Relaxed point defects in CdSrB8O14 (Pm)

Each is one defect in a periodic cell, named by the atoms that it adds and removes. Nearby atoms may have rearranged, and its site needn't be the most stable one. Unless it was free, the lattice is the bulk crystal's, which may come from another functional.

O in place of one B atom (B39Cd5O71Sr5, charge -3), relaxed in r2SCAN:
120
Lattice="-4.4297 0 -8.4421 8.7869 0 -4.1639 0 -10.6825 0" pbc="T T T"
O 2.739 -2.405 -11.387
O 2.726 -8.282 -11.322
O 3.044 -0.021 -11.107
O 4.919 -9.26 -11.048
O 4.977 -1.452 -10.994
B 1.351 -8.026 -10.757
Sr 3.086 -5.387 -10.8
B 1.372 -2.671 -10.798
B 3.555 -9.434 -10.662
B 3.573 -1.276 -10.671
O -1.054 -9.279 -9.307
O 5.732 -7.894 -9.297
O 1.545 -7.75 -9.287
O 1.576 -2.976 -9.3
O 5.996 -3.018 -9.299
O -1.099 -1.41 -9.311
O 3.321 -1.443 -9.261
O 3.319 -9.281 -9.24
O 1.111 -5.335 -9.112
O 5.565 -5.415 -8.997
O 3.739 -3.851 -8.904
O -0.674 -3.793 -8.935
O -0.662 -6.885 -8.772
O 3.656 -6.837 -8.841
B 2.928 -8.044 -8.65
B 2.954 -2.671 -8.682
B -1.488 -2.635 -8.72
B -1.456 -8.082 -8.621
B 5.126 -6.787 -8.59
B -3.662 -6.665 -8.579
B 0.754 -6.637 -8.569
B 5.144 -4.098 -8.589
B -3.718 -4.035 -8.628
B 0.727 -4.04 -8.614
Cd 1.459 -10.67 -8.481
Cd -2.951 -10.599 -8.487
Cd 6.16 -10.061 -8.506
O -1.735 -8.492 -7.22
O -3.45 -6.819 -7.175
O 1.201 -6.71 -7.23
O 0.977 -3.917 -7.188
O 5.374 -3.902 -7.165
O -3.559 -3.836 -7.198
O -1.669 -2.406 -7.222
O 2.794 -2.422 -7.175
O 7.18 -2.387 -7.165
O 2.815 -8.337 -7.147
O 5.326 -6.905 -7.133
O -1.174 -0.069 -7.06
O 0.628 -9.104 -7.009
O 7.163 -8.349 -6.922
O 0.631 -1.533 -6.884
O 3.149 -0.035 -6.927
O 5.037 -1.493 -6.805
Sr -1.424 -5.144 -6.717
O 5.03 -9.294 -6.622
B 1.396 -7.959 -6.594
Sr 7.434 -5.485 -6.631
Sr 3.189 -5.373 -6.608
B 1.42 -2.695 -6.602
B 5.802 -2.664 -6.596
B -3.05 -2.645 -6.606
B -0.692 -9.473 -6.488
B -3.049 -8.056 -6.548
B 5.848 -8.077 -6.486
B -0.767 -1.315 -6.529
B 3.657 -1.295 -6.476
B 3.594 -9.443 -6.436
O -0.776 -7.051 -5.794
O -0.654 -9.559 -5.11
O 1.575 -7.701 -5.076
O 5.979 -2.978 -5.067
O 1.601 -2.927 -5.094
O -0.999 -1.477 -5.119
O 3.428 -1.434 -5.053
O 3.276 -9.307 -5.027
O 5.975 -7.735 -4.96
O 7.752 -1.449 -5.019
O 7.746 -9.323 -4.881
O 5.555 -5.365 -4.785
O 1.357 -5.294 -4.787
O 3.737 -6.897 -4.664
O 8.113 -3.856 -4.699
O -0.616 -3.845 -4.704
O 3.74 -3.83 -4.675
O 8.15 -6.887 -4.627
B 2.918 -8.059 -4.467
B -1.418 -2.667 -4.515
B 7.335 -2.677 -4.46
B 2.969 -2.632 -4.483
B 7.346 -8.056 -4.372
O -0.568 -6.649 -4.435
B 0.786 -4.034 -4.388
B 5.131 -4.043 -4.366
Cd 5.792 -10.676 -4.325
Cd 1.155 -10.538 -4.258
B 5.123 -6.68 -4.323
B 0.825 -6.568 -4.328
O 2.77 -8.319 -2.952
O 0.971 -3.872 -2.956
O 2.777 -2.38 -2.973
O 1.074 -6.751 -2.9
O 5.32 -6.802 -2.89
O 5.355 -3.884 -2.941
O 3.141 -0.006 -2.763
O -1.203 -10.68 -2.678
O 5.016 -9.22 -2.599
O 0.631 -1.474 -2.589
O 5.019 -1.478 -2.578
O 0.63 -9.178 -2.44
Sr 3.13 -5.362 -2.355
B 1.402 -2.663 -2.379
B 3.605 -9.418 -2.28
B 1.422 -7.995 -2.311
B -0.777 -1.286 -2.272
B 3.599 -1.271 -2.286
B -0.812 -9.358 -2.166
O 1.58 -2.964 -0.877
O 1.635 -7.699 -0.835
O 1.2 -5.336 -0.571

O in place of one B atom (B39Cd5O71Sr5, charge -5), loosely relaxed in r2SCAN:
120
Lattice="-4.4297 0 -8.4421 8.7869 0 -4.1639 0 -10.6825 0" pbc="T T T"
O 4.678 -9.081 -11.665
O 2.615 -7.935 -11.447
O 2.676 -2.479 -11.375
O 4.873 -1.755 -11.251
O 3.092 -0.124 -10.96
B 1.352 -7.898 -10.858
Sr 3.121 -5.436 -10.883
B 1.338 -2.688 -10.787
B 3.629 -1.388 -10.671
B 4.296 -9.716 -10.513
O 5.338 -10.464 -10.009
O -0.985 -9.247 -9.338
O 3.476 -9.143 -9.322
O 1.609 -7.664 -9.327
O 1.577 -2.973 -9.288
O 5.984 -2.918 -9.306
O -1.083 -1.38 -9.317
O 3.452 -1.57 -9.243
O 6.031 -7.674 -9.132
O -0.615 -6.812 -8.957
O 1.203 -5.313 -9.029
O 5.666 -5.306 -8.957
O 3.776 -6.76 -8.88
O 3.741 -3.915 -8.889
O -0.662 -3.791 -8.92
B 3.046 -7.957 -8.806
Cd 1.724 -10.557 -8.729
B -1.378 -8.038 -8.655
B -3.616 -4.063 -8.657
B 2.972 -2.726 -8.678
B -1.452 -2.607 -8.711
B 5.221 -6.661 -8.569
B -3.699 -6.6 -8.592
B 0.759 -6.627 -8.614
B 0.722 -4.033 -8.584
B 5.165 -4.034 -8.588
Cd -2.841 -10.541 -8.262
Cd 5.864 -10.595 -8.122
O -1.385 -8.269 -7.258
O -3.613 -6.511 -7.262
O 2.831 -8.246 -7.178
O 0.988 -6.797 -7.184
O -3.276 -3.98 -7.249
O 0.964 -3.892 -7.168
O 5.352 -3.84 -7.154
O 2.806 -2.423 -7.165
O -1.617 -2.312 -7.229
O 7.166 -2.346 -7.161
O 7.151 -8.281 -7.102
O 5.322 -6.73 -7.092
O 3.225 -10.664 -6.992
O -1.061 -10.645 -6.966
O 0.684 -1.489 -6.902
O 0.778 -9.243 -6.818
Sr -1.5 -5.703 -6.65
Sr 3.102 -5.356 -6.665
B -2.985 -2.714 -6.678
O 5.02 -1.478 -6.656
O 5.006 -9.136 -6.639
B 1.456 -8.016 -6.621
Sr 7.508 -5.343 -6.597
B 1.407 -2.669 -6.611
B 3.599 -9.361 -6.46
B -0.699 -9.311 -6.538
B 5.774 -7.928 -6.491
B 5.805 -2.658 -6.537
B 3.603 -1.259 -6.455
B -0.696 -1.239 -6.522
O 3.25 -9.274 -5.058
O -0.845 -9.153 -5.071
O 1.556 -7.703 -5.083
O 1.551 -2.939 -5.099
O -0.884 -1.455 -5.095
O 3.253 -1.36 -5.067
O 7.504 -9.252 -5.024
O 5.921 -7.604 -5.041
O 6.001 -2.994 -5.049
O 7.723 -1.44 -5.015
O 8.169 -6.896 -4.846
O 1.23 -5.314 -4.813
O 5.509 -5.301 -4.797
O 3.668 -6.844 -4.741
O -0.678 -3.856 -4.718
O 3.712 -3.757 -4.739
O -0.64 -6.771 -4.61
O 8.169 -3.826 -4.629
B -1.467 -7.983 -4.499
B 2.896 -8.026 -4.478
B -1.417 -2.64 -4.55
B 2.901 -2.597 -4.493
B 7.324 -7.957 -4.387
B 0.754 -6.618 -4.37
B 5.049 -6.607 -4.362
B 0.723 -4.024 -4.414
B 5.087 -4.006 -4.361
B 7.352 -2.678 -4.418
Cd 1.205 -10.504 -4.276
Cd 6.015 -10.608 -4.093
O 2.762 -8.299 -2.981
O 1.017 -6.765 -2.955
O 0.936 -3.839 -2.985
O 2.765 -2.361 -2.988
O 5.115 -6.72 -2.919
O 5.244 -3.869 -2.928
O 3.168 -10.658 -2.778
O -1.144 -10.66 -2.714
O 5.039 -9.155 -2.629
O 0.636 -1.459 -2.589
O 5.012 -1.47 -2.573
O 0.601 -9.134 -2.468
Sr 3.064 -5.327 -2.38
B 1.407 -2.645 -2.379
B 3.633 -9.378 -2.297
B 1.426 -7.959 -2.285
B 3.602 -1.237 -2.282
B -0.818 -9.333 -2.196
B -0.751 -1.274 -2.246
O 1.691 -7.655 -0.866
O 1.622 -2.949 -0.906
O 1.18 -5.3 -0.798

O in place of one B atom (B39Cd5O71Sr5, charge -2, atomic moments summing to 0.9 μB), relaxed in r2SCAN:
120
Lattice="-4.4297 0 -8.4421 8.7869 0 -4.1639 0 -10.6825 0" pbc="T T T"
O 2.738 -2.403 -11.386
O 2.725 -8.282 -11.324
O 4.925 -9.257 -11.061
O 3.049 -0.019 -11.105
O 4.978 -1.455 -11
B 1.35 -8.025 -10.754
Sr 3.072 -5.377 -10.799
B 1.37 -2.672 -10.794
B 3.557 -9.43 -10.668
B 3.574 -1.278 -10.672
O -1.064 -9.284 -9.296
O 5.742 -7.883 -9.304
O 1.545 -7.743 -9.273
O 1.577 -2.983 -9.296
O 5.998 -3.01 -9.299
O -1.096 -1.413 -9.306
O 3.324 -1.445 -9.26
O 3.331 -9.268 -9.243
O 1.117 -5.344 -9.085
O 5.584 -5.409 -9.015
O 3.745 -3.853 -8.906
O -0.674 -3.802 -8.927
O -0.676 -6.881 -8.79
O 3.662 -6.828 -8.842
B 2.932 -8.034 -8.659
B 2.957 -2.674 -8.68
B -1.485 -2.636 -8.721
B -1.463 -8.084 -8.629
B 5.128 -6.771 -8.596
B -3.666 -6.664 -8.586
B 0.737 -6.645 -8.565
B 5.149 -4.092 -8.593
B -3.714 -4.03 -8.631
B 0.73 -4.042 -8.605
Cd -2.971 -10.624 -8.515
Cd 6.126 -10.105 -8.507
Cd 1.479 -0.006 -8.502
O -1.714 -8.463 -7.206
O -3.443 -6.817 -7.182
O 1.105 -6.736 -7.184
O 0.969 -3.918 -7.178
O 5.375 -3.902 -7.168
O -3.543 -3.843 -7.199
O -1.663 -2.416 -7.217
O 2.791 -2.42 -7.175
O 7.181 -2.387 -7.167
O 2.806 -8.319 -7.146
O 5.34 -6.882 -7.142
O -1.195 -0.077 -7.055
O 0.638 -9.144 -6.995
O 7.185 -8.319 -6.943
O 0.631 -1.528 -6.884
O 3.161 -0.025 -6.931
Sr -1.455 -5.149 -6.761
O 5.038 -1.489 -6.801
O 5.038 -9.271 -6.652
B -3.066 -8.063 -6.556
B 1.412 -7.997 -6.611
Sr 3.186 -5.369 -6.623
Sr 7.416 -5.437 -6.578
B 1.417 -2.692 -6.601
B 5.799 -2.662 -6.595
B -3.048 -2.642 -6.605
B -0.705 -9.499 -6.507
B 5.859 -8.058 -6.505
B -0.766 -1.323 -6.531
B 3.656 -1.291 -6.474
B 3.611 -9.439 -6.439
O -0.817 -7.126 -5.67
O -0.697 -9.524 -5.122
O 1.577 -7.716 -5.062
O 5.98 -2.979 -5.068
O 1.595 -2.931 -5.091
O -0.987 -1.478 -5.115
O 3.414 -1.429 -5.054
O 3.301 -9.305 -5.029
O 5.976 -7.73 -4.971
O 7.743 -1.439 -5.021
O 7.743 -9.316 -4.896
O 5.556 -5.362 -4.781
O 1.358 -5.302 -4.777
O 3.736 -6.895 -4.662
O -0.622 -3.862 -4.714
O 3.738 -3.828 -4.68
O 8.117 -3.847 -4.69
O 8.148 -6.881 -4.624
B 2.943 -8.071 -4.455
O -0.544 -6.601 -4.488
B -1.419 -2.669 -4.514
B 7.332 -2.668 -4.457
B 2.967 -2.63 -4.482
B 7.342 -8.054 -4.378
B 0.781 -4.023 -4.384
B 5.128 -4.039 -4.365
Cd 5.794 -10.678 -4.307
Cd 1.136 -10.561 -4.264
B 5.125 -6.679 -4.325
B 0.92 -6.583 -4.314
O 0.961 -3.87 -2.956
O 2.775 -2.382 -2.971
O 2.779 -8.321 -2.945
O 1.069 -6.763 -2.904
O 5.319 -6.804 -2.89
O 5.35 -3.884 -2.939
O 3.144 -0.008 -2.758
O -1.204 -10.672 -2.694
O 5.02 -9.223 -2.578
O 0.631 -1.469 -2.583
O 5.021 -1.479 -2.572
O 0.636 -9.185 -2.454
Sr 3.147 -5.345 -2.354
B 1.401 -2.66 -2.378
B 3.609 -9.426 -2.269
B 1.431 -8.012 -2.308
B -0.781 -1.279 -2.274
B 3.601 -1.273 -2.283
B -0.81 -9.351 -2.18
O 1.583 -2.964 -0.877
O 1.627 -7.708 -0.837
O 1.201 -5.336 -0.578

O in place of one B atom (B39Cd5O71Sr5, charge -4, atomic moments summing to 0.9 μB), loosely relaxed in r2SCAN:
120
Lattice="-4.4297 0 -8.4421 8.7869 0 -4.1639 0 -10.6825 0" pbc="T T T"
O 4.742 -9.054 -11.465
O 2.644 -7.957 -11.449
O 2.699 -2.465 -11.386
O 4.912 -1.723 -11.246
O 3.144 -0.12 -11.043
B 1.365 -7.906 -10.853
Sr 3.132 -5.437 -10.864
B 1.349 -2.681 -10.793
B 3.625 -1.411 -10.708
B 4.082 -9.797 -10.443
O 5.283 -10.388 -10.037
O -0.989 -9.258 -9.333
O 3.32 -9.238 -9.295
O 1.588 -7.664 -9.322
O 1.579 -2.961 -9.296
O 5.987 -2.927 -9.311
O 3.444 -1.541 -9.276
O -1.055 -1.38 -9.318
O 6.029 -7.691 -9.119
O -0.632 -6.815 -8.956
O 1.201 -5.313 -9.021
O 5.633 -5.322 -8.962
O 3.771 -6.832 -8.892
O 3.739 -3.895 -8.893
O -0.655 -3.792 -8.928
B 2.991 -7.998 -8.775
B -1.389 -8.038 -8.654
B -3.612 -4.054 -8.669
B 2.974 -2.702 -8.693
B -1.438 -2.612 -8.72
Cd 1.524 -10.596 -8.563
B 5.205 -6.687 -8.566
B -3.7 -6.568 -8.602
B 0.744 -6.625 -8.612
B 0.727 -4.029 -8.587
B 5.157 -4.039 -8.59
Cd -2.859 -10.571 -8.306
Cd 5.916 -10.586 -8.161
O -1.414 -8.279 -7.257
O -3.609 -6.509 -7.272
O -3.289 -3.971 -7.255
O 2.812 -8.257 -7.176
O 0.971 -6.802 -7.18
O 0.969 -3.877 -7.172
O 5.359 -3.838 -7.16
O 2.807 -2.4 -7.18
O -1.602 -2.324 -7.23
O 7.176 -2.341 -7.165
O 7.163 -8.283 -7.08
O 5.315 -6.744 -7.088
O 3.214 -10.665 -6.986
O -1.098 -10.649 -6.972
O 0.679 -1.471 -6.889
O 0.751 -9.242 -6.789
O 5.011 -9.152 -6.658
Sr 3.099 -5.358 -6.669
B -2.971 -2.72 -6.682
O 5.033 -1.464 -6.696
B 1.442 -8.011 -6.603
Sr -1.504 -5.693 -6.646
B 1.417 -2.662 -6.61
B 5.812 -2.652 -6.55
B 3.601 -9.37 -6.464
B -0.73 -9.311 -6.525
B 5.778 -7.941 -6.497
B 3.616 -1.255 -6.467
B -0.716 -1.246 -6.519
O 3.266 -9.27 -5.058
O -0.878 -9.171 -5.062
O 1.564 -7.701 -5.08
O 6.007 -2.983 -5.06
O 1.566 -2.93 -5.105
O -0.912 -1.441 -5.096
O 3.29 -1.365 -5.071
O 7.618 -9.226 -4.973
O 5.929 -7.63 -5.038
O 7.738 -1.432 -5.017
O 8.156 -6.851 -4.842
O 1.23 -5.313 -4.812
O 5.525 -5.306 -4.802
O 3.681 -6.842 -4.739
O -0.668 -3.848 -4.726
O 3.723 -3.764 -4.74
O -0.637 -6.782 -4.61
O 8.177 -3.82 -4.648
B -1.467 -7.984 -4.492
B 2.91 -8.021 -4.477
B -1.417 -2.642 -4.549
B 2.923 -2.599 -4.498
B 7.308 -7.915 -4.405
B 0.757 -6.617 -4.366
B 5.06 -6.605 -4.361
B 0.732 -4.018 -4.417
B 5.102 -4.008 -4.369
B 7.361 -2.677 -4.437
Cd 1.269 -10.521 -4.279
Cd 5.99 -10.588 -4.138
O 2.778 -8.294 -2.978
O 1.022 -6.768 -2.953
O 0.946 -3.827 -2.99
O 2.781 -2.355 -2.991
O 5.147 -6.725 -2.923
O 5.269 -3.864 -2.937
O 3.18 -10.657 -2.782
O -1.153 -10.648 -2.685
O 5.05 -9.158 -2.629
O 5.033 -1.459 -2.585
O 0.648 -1.443 -2.591
O 0.623 -9.148 -2.487
Sr -1.284 -5.329 -2.452
Sr 3.078 -5.32 -2.394
B 1.42 -2.637 -2.385
B 3.644 -9.378 -2.3
B 1.437 -7.962 -2.293
B 3.622 -1.238 -2.292
B -0.789 -9.324 -2.188
B -0.742 -1.268 -2.249
O 1.668 -7.682 -0.859
O 1.632 -2.935 -0.909
O 1.199 -5.291 -0.803

Sr in place of one O atom (B40Cd5O69Sr6, charge +2), loosely relaxed in r2SCAN:
120
Lattice="-4.4297 0 -8.4421 8.7869 0 -4.1639 0 -10.6825 0" pbc="T T T"
O 2.84 -8.28 -11.366
O 2.702 -2.381 -11.362
O 5.047 -9.296 -11.169
O 3.127 -0.003 -11.122
O 4.984 -1.506 -10.98
Sr 2.412 -4.97 -10.879
B 1.429 -8.055 -10.807
B 1.302 -2.53 -10.762
B 3.634 -9.423 -10.703
Sr 4.804 -6.102 -10.665
B 3.591 -1.272 -10.646
O -0.812 -9.309 -9.362
O 3.543 -9.211 -9.282
O 1.648 -7.761 -9.309
O 1.583 -2.974 -9.292
O -1.153 -1.42 -9.272
O 5.977 -2.908 -9.205
O 3.337 -1.41 -9.241
O 5.938 -7.598 -9.098
O -0.595 -6.891 -9.002
O 1.151 -5.34 -8.968
O -0.658 -3.817 -8.881
O 3.753 -3.831 -8.897
B -1.273 -8.108 -8.845
O -3.108 -5.506 -8.788
O 5.684 -5.29 -8.756
B -3.527 -6.95 -8.714
O 3.736 -6.788 -8.705
B -1.473 -2.67 -8.669
B 2.962 -2.642 -8.66
B 3.01 -8.046 -8.65
B 0.769 -6.695 -8.612
B 0.725 -4.003 -8.563
Cd -3.063 -0.247 -8.613
Cd 1.368 -10.669 -8.47
B -3.644 -4.098 -8.546
B 5.139 -3.967 -8.47
Cd 5.825 -10.602 -8.437
B 5.19 -6.654 -8.304
O -1.614 -8.353 -7.376
B -3.021 -8.22 -7.39
O 2.763 -8.363 -7.186
O 0.955 -6.859 -7.191
O 0.977 -3.853 -7.15
O -1.635 -2.396 -7.155
O 2.79 -2.377 -7.16
O 7.185 -8.294 -7.111
O -3.415 -3.902 -7.114
O 5.296 -3.785 -7.065
O 7.186 -2.366 -7.11
O -1.268 -0.025 -6.99
O 3.164 -0.004 -6.979
O 5.347 -6.789 -6.928
O 0.623 -1.46 -6.817
O 0.596 -9.246 -6.731
O 5.048 -9.217 -6.721
O 5.052 -1.396 -6.712
B 1.401 -8.06 -6.567
Sr -0.947 -5.286 -6.587
Sr 3.077 -5.348 -6.598
Sr 7.482 -5.336 -6.584
B 1.412 -2.631 -6.563
B -0.83 -9.451 -6.491
B 3.622 -9.426 -6.477
B 5.835 -8.041 -6.461
B -2.994 -2.659 -6.535
B 5.803 -2.6 -6.51
B -0.788 -1.273 -6.484
B 3.621 -1.255 -6.466
O 3.355 -9.297 -5.074
O -1.208 -9.246 -5.122
O 1.634 -7.704 -5.109
O 1.564 -2.917 -5.06
O -1.01 -1.387 -5.054
O 7.836 -9.294 -5.033
O 6.066 -7.729 -4.987
O 6.005 -2.928 -5.021
O 3.336 -1.383 -5.045
O 7.808 -1.435 -4.987
O 1.156 -5.322 -4.849
O 3.707 -3.792 -4.759
O -0.627 -6.883 -4.724
O 3.794 -6.872 -4.695
O 5.604 -5.288 -4.656
O -0.656 -3.79 -4.67
O 8.269 -6.931 -4.634
O 8.166 -3.886 -4.581
B 2.999 -8.053 -4.506
B -1.519 -7.991 -4.5
B -1.43 -2.604 -4.457
B 2.931 -2.618 -4.476
B 7.418 -8.077 -4.44
B 0.758 -6.659 -4.403
B 0.736 -4.014 -4.369
B 5.061 -3.951 -4.38
B 7.374 -2.658 -4.415
Cd 5.871 -0.006 -4.352
B 5.157 -6.654 -4.327
Cd 1.437 -0.028 -4.337
O 2.837 -8.334 -3.033
O 1.013 -6.817 -2.993
O 2.786 -2.385 -2.956
O 5.365 -6.833 -2.902
O 0.967 -3.899 -2.938
O 5.109 -3.664 -2.932
O 3.139 0 -2.753
O 0.642 -9.234 -2.725
O 5.109 -9.231 -2.716
O -1.22 -0.013 -2.735
B 1.465 -8.083 -2.507
O 0.663 -1.478 -2.531
B 3.713 -9.44 -2.356
Sr 3.052 -5.345 -2.391
B 1.417 -2.689 -2.352
O 5.03 -1.327 -2.449
B -0.747 -9.408 -2.318
B -0.755 -1.281 -2.263
B 3.584 -1.248 -2.247
O 1.739 -7.855 -1.052
O 1.609 -3.06 -0.838

Sr in place of one O atom (B40Cd5O69Sr6, charge +4), loosely relaxed in r2SCAN:
120
Lattice="-4.4297 0 -8.4421 8.7869 0 -4.1639 0 -10.6825 0" pbc="T T T"
O 2.728 -8.306 -11.37
O 2.728 -2.375 -11.37
O 3.128 0.001 -11.223
O 4.968 -9.216 -10.977
Sr 2.825 -5.342 -10.963
O 4.968 -1.465 -10.977
B 1.344 -8.042 -10.815
B 1.343 -2.64 -10.815
B 3.548 -9.433 -10.698
B 3.548 -1.249 -10.698
O 3.218 -9.358 -9.293
O -1.091 -9.299 -9.292
O 1.577 -7.704 -9.331
O 1.577 -2.977 -9.331
O -1.092 -1.382 -9.292
O 3.219 -1.324 -9.293
O 6.003 -7.913 -9.185
Sr 5.7 -5.343 -9.214
O 6.003 -2.769 -9.185
O -3.213 -5.341 -8.993
O 1.177 -5.341 -9.018
O -0.651 -6.892 -8.93
O -0.651 -3.789 -8.93
O 3.814 -7.086 -8.752
O 3.815 -3.596 -8.751
B 2.819 -8.156 -8.698
B -1.459 -8.063 -8.706
B -1.459 -2.618 -8.706
B 2.82 -2.526 -8.698
Cd -3.014 -10.681 -8.55
Cd 1.281 -10.681 -8.601
Cd 6.001 -10.681 -8.628
B 0.746 -6.685 -8.629
B 0.747 -3.996 -8.63
B -3.631 -6.649 -8.547
B -3.631 -4.033 -8.548
B 4.968 -7.646 -8.155
B 4.968 -3.035 -8.154
O 4.971 -8.841 -7.158
O 2.669 -8.405 -7.202
O -1.636 -8.325 -7.16
O 0.975 -6.841 -7.195
O 5.546 -6.711 -7.184
O 5.546 -3.971 -7.184
O 0.975 -3.839 -7.195
O -1.635 -2.357 -7.16
O 2.669 -2.276 -7.202
O 4.971 -1.84 -7.157
O -3.385 -6.783 -7.079
O -3.385 -3.899 -7.08
O 3.408 0.001 -7.01
O 0.586 -9.259 -6.859
Sr -0.914 -5.343 -6.921
O 0.585 -1.422 -6.858
O -1.345 0.001 -6.871
B -2.998 -8.086 -6.592
B 1.358 -8.077 -6.589
Sr 3.041 -5.343 -6.593
B -2.998 -2.596 -6.592
B 1.359 -2.604 -6.589
B -0.785 -9.424 -6.484
B 3.594 -9.379 -6.539
B 5.998 -7.886 -6.476
B 5.998 -2.796 -6.476
B -0.785 -1.258 -6.484
B 3.594 -1.302 -6.538
O 3.496 -9.236 -5.128
O 1.577 -7.767 -5.102
O 6.026 -7.735 -5.056
O 1.577 -2.915 -5.101
O 6.025 -2.947 -5.056
O 3.495 -1.445 -5.127
O -0.889 -9.277 -5.019
O 7.797 -9.277 -4.977
O -0.89 -1.405 -5.019
O 7.796 -1.405 -4.977
O 1.176 -5.341 -4.843
O 5.615 -5.341 -4.78
O -0.699 -6.826 -4.729
O 3.743 -6.848 -4.737
O -0.699 -3.856 -4.729
O 3.743 -3.833 -4.737
B -1.347 -8.074 -4.452
B 2.982 -8.044 -4.51
O 8.18 -6.867 -4.547
O 8.18 -3.814 -4.547
B -1.347 -2.608 -4.451
B 2.982 -2.637 -4.509
B 7.407 -8.061 -4.386
B 0.742 -6.653 -4.402
B 5.113 -6.641 -4.373
B 0.742 -4.029 -4.402
B 5.114 -4.04 -4.373
B 7.406 -2.62 -4.385
Cd 5.782 -10.681 -4.176
Cd 1.336 0.001 -4.235
O 2.789 -8.308 -2.994
O 0.95 -6.831 -2.976
O 5.309 -6.833 -2.956
O 0.95 -3.851 -2.975
O 5.308 -3.848 -2.956
O 2.789 -2.374 -2.993
O -1.506 -8.282 -2.924
O -1.506 -2.4 -2.923
O 3.152 0.001 -2.791
O -1.262 0.001 -2.697
O 0.672 -9.251 -2.527
O 5.018 -9.234 -2.549
O 0.673 -1.43 -2.526
O 5.018 -1.447 -2.549
B 1.423 -8.032 -2.37
Sr 3.077 -5.343 -2.423
B 1.423 -2.65 -2.369
B 3.595 -9.417 -2.283
Sr -1.034 -5.342 -2.262
B 3.595 -1.264 -2.283
B -0.73 -9.422 -2.216
B -0.729 -1.259 -2.216
O 1.615 -7.708 -0.841
O 1.615 -2.974 -0.841

Sr in place of one O atom (B40Cd5O69Sr6, charge +3, atomic moments summing to 0.7 μB), loosely relaxed in r2SCAN:
120
Lattice="-4.4297 0 -8.4421 8.7869 0 -4.1639 0 -10.6825 0" pbc="T T T"
O 2.883 -8.239 -11.387
O 2.696 -2.396 -11.385
Sr 4.838 -6.335 -11.186
O 3.137 -0.027 -11.155
O 4.973 -1.577 -11.05
O 5.089 -9.459 -10.815
B 1.427 -8.002 -10.772
B 1.31 -2.549 -10.785
Sr 2.523 -4.973 -10.746
B 3.597 -1.313 -10.689
B 3.619 -9.493 -10.627
O -0.973 -9.264 -9.257
O 1.59 -7.692 -9.274
O 1.574 -2.968 -9.294
O 5.98 -2.999 -9.286
O -1.093 -1.379 -9.264
O 3.365 -1.429 -9.266
O 3.292 -9.289 -9.244
O 6.044 -7.804 -9.204
O 5.605 -5.387 -9.005
O 1.086 -5.331 -8.963
O -0.697 -6.861 -8.86
O 3.785 -6.889 -8.944
O -0.681 -3.788 -8.888
O 3.729 -3.84 -8.906
B -1.419 -8.065 -8.673
B 2.938 -8.045 -8.663
B -3.661 -3.999 -8.678
B -1.463 -2.617 -8.68
B 2.958 -2.638 -8.663
B 0.703 -6.669 -8.555
B 0.697 -3.986 -8.557
B 5.122 -4.031 -8.584
B 5.152 -6.691 -8.495
Cd -2.949 -0.093 -8.496
Cd 1.422 -0.011 -8.485
Cd 5.817 -0.034 -8.439
O 2.806 -8.254 -7.15
O -3.355 -3.974 -7.241
O 5.312 -3.867 -7.159
O -1.624 -2.378 -7.179
O 2.776 -2.367 -7.167
O -1.582 -8.343 -7.142
O 7.21 -8.33 -7.105
O 0.95 -6.818 -7.127
O 5.365 -6.826 -7.106
O 0.964 -3.85 -7.141
O 7.154 -2.395 -7.144
O -1.2 -10.675 -6.934
O 3.164 -10.661 -6.945
O 0.703 -9.23 -6.76
O 0.631 -1.458 -6.778
O 5.019 -1.456 -6.779
O 5.047 -9.225 -6.748
Sr 3.1 -5.347 -6.599
Sr 7.324 -5.204 -6.649
B -2.984 -2.711 -6.61
B 1.412 -2.633 -6.553
B 5.775 -2.645 -6.568
B 3.632 -9.4 -6.457
B 1.431 -8.019 -6.544
B 5.825 -8.049 -6.518
Sr -0.973 -5.255 -6.546
B -0.777 -1.272 -6.468
B 3.614 -1.25 -6.472
B -0.679 -9.445 -6.438
B -2.845 -8.373 -6.426
O 5.981 -2.957 -5.073
O 1.582 -2.928 -5.054
O -1.062 -1.41 -5.057
O -0.926 -9.276 -5.022
O 3.361 -9.256 -5.042
O 7.824 -9.292 -5.016
O 1.599 -7.692 -4.997
O 6.024 -7.732 -5.03
O 3.361 -1.382 -5.047
O 7.762 -1.427 -5.022
O 8.197 -6.855 -4.844
O 3.776 -6.852 -4.663
O 1.198 -5.338 -4.739
O 5.595 -5.303 -4.715
O -0.636 -3.804 -4.662
O 3.713 -3.797 -4.747
O -0.632 -6.845 -4.594
O 8.15 -3.838 -4.636
B 7.398 -8.062 -4.496
B 2.991 -8.029 -4.451
B -1.445 -2.635 -4.478
B 2.95 -2.611 -4.47
B 7.347 -2.644 -4.455
B -1.364 -8.077 -4.41
B 0.743 -6.622 -4.354
B 5.081 -3.97 -4.394
Cd 5.845 -10.667 -4.284
B 5.159 -6.645 -4.34
B 0.76 -3.992 -4.33
Cd 1.472 -0.031 -4.321
O 2.798 -2.347 -2.956
O 2.833 -8.297 -2.941
O 5.392 -6.798 -2.912
O 0.989 -3.865 -2.925
O 5.162 -3.711 -2.946
O 3.176 -10.639 -2.718
O 0.957 -6.846 -2.736
O -1.25 -0.02 -2.737
O 0.672 -9.296 -2.628
O 5.107 -9.195 -2.579
O 0.631 -1.465 -2.6
O 5.041 -1.345 -2.49
B 1.497 -8.198 -2.366
Sr 3.187 -5.284 -2.424
B 1.422 -2.633 -2.366
B -0.75 -9.455 -2.28
B -0.772 -1.285 -2.28
B 3.701 -9.401 -2.244
B 3.609 -1.221 -2.243
B 0.734 -6.605 -1.184
O 1.606 -7.819 -0.863
O 1.598 -2.936 -0.864
O 1.241 -5.371 -0.721
